Relaxed point defects in PrIr2Zn4 (I4/mmm)

Each is one defect in a periodic cell, named by the atoms that it adds and removes. Nearby atoms may have rearranged, and its site needn't be the most stable one. Unless it was free, the lattice is the bulk crystal's, which may come from another functional.

One Pr vacancy (Ir16Pr7Zn32), relaxed in r2SCAN:
55
Lattice="-6.4381 6.4381 -5.4341 6.4381 6.4381 -5.4341 6.4381 -6.4381 -5.4341" pbc="T T T"
Zn 5.044 5.044 -13.524
Ir 6.523 3.207 -12.206
Ir 3.206 6.523 -12.206
Zn 4.431 4.431 -10.998
Zn 4.298 1.979 -10.87
Zn 8.577 1.979 -10.865
Zn 1.978 4.298 -10.87
Zn 1.978 8.578 -10.865
Zn 1.603 1.604 -10.821
Ir 3.231 -0.017 -9.488
Ir 9.644 0.017 -9.488
Ir -0.018 3.232 -9.488
Ir 6.352 3.207 -9.529
Ir 3.206 6.353 -9.529
Ir 0.016 9.644 -9.488
Zn 1 -1.001 -8.32
Zn -1.002 1.001 -8.32
Zn 5.248 -1.264 -8.156
Zn 7.627 1.264 -8.156
Pr 3.444 3.444 -8.192
Zn -1.265 5.248 -8.156
Zn 1.263 7.628 -8.156
Pr 2.993 -2.994 -8.11
Zn 7.701 -1.19 -8.145
Zn 5.173 1.19 -8.145
Zn 1.393 1.393 -8.09
Pr -2.994 2.994 -8.11
Zn 1.189 5.174 -8.145
Zn -1.19 7.702 -8.145
Zn 5.436 5.437 -7.981
Ir 6.454 -3.206 -6.813
Ir 3.23 -0.086 -6.772
Ir -0.086 3.231 -6.772
Ir 6.42 3.206 -6.813
Ir 3.205 6.421 -6.813
Ir -3.207 6.455 -6.813
Zn 2.006 2.006 -5.563
Zn 4.834 -4.834 -5.48
Zn -4.835 4.834 -5.48
Zn 4.459 -2.14 -5.431
Pr -0.001 0 -5.434
Pr 6.437 0 -5.434
Zn 4.459 2.14 -5.436
Zn -2.141 4.459 -5.431
Zn 2.139 4.459 -5.436
Zn 4.834 4.834 -5.387
Pr -0.001 6.438 -5.434
Zn 2.006 -2.007 -5.304
Zn -2.007 2.006 -5.304
Ir 3.23 0.085 -4.095
Ir 0.085 3.231 -4.095
Zn 1.393 -1.394 -2.777
Zn -1.394 1.393 -2.777
Pr 2.993 2.994 -2.758
Zn 1 1.001 -2.547
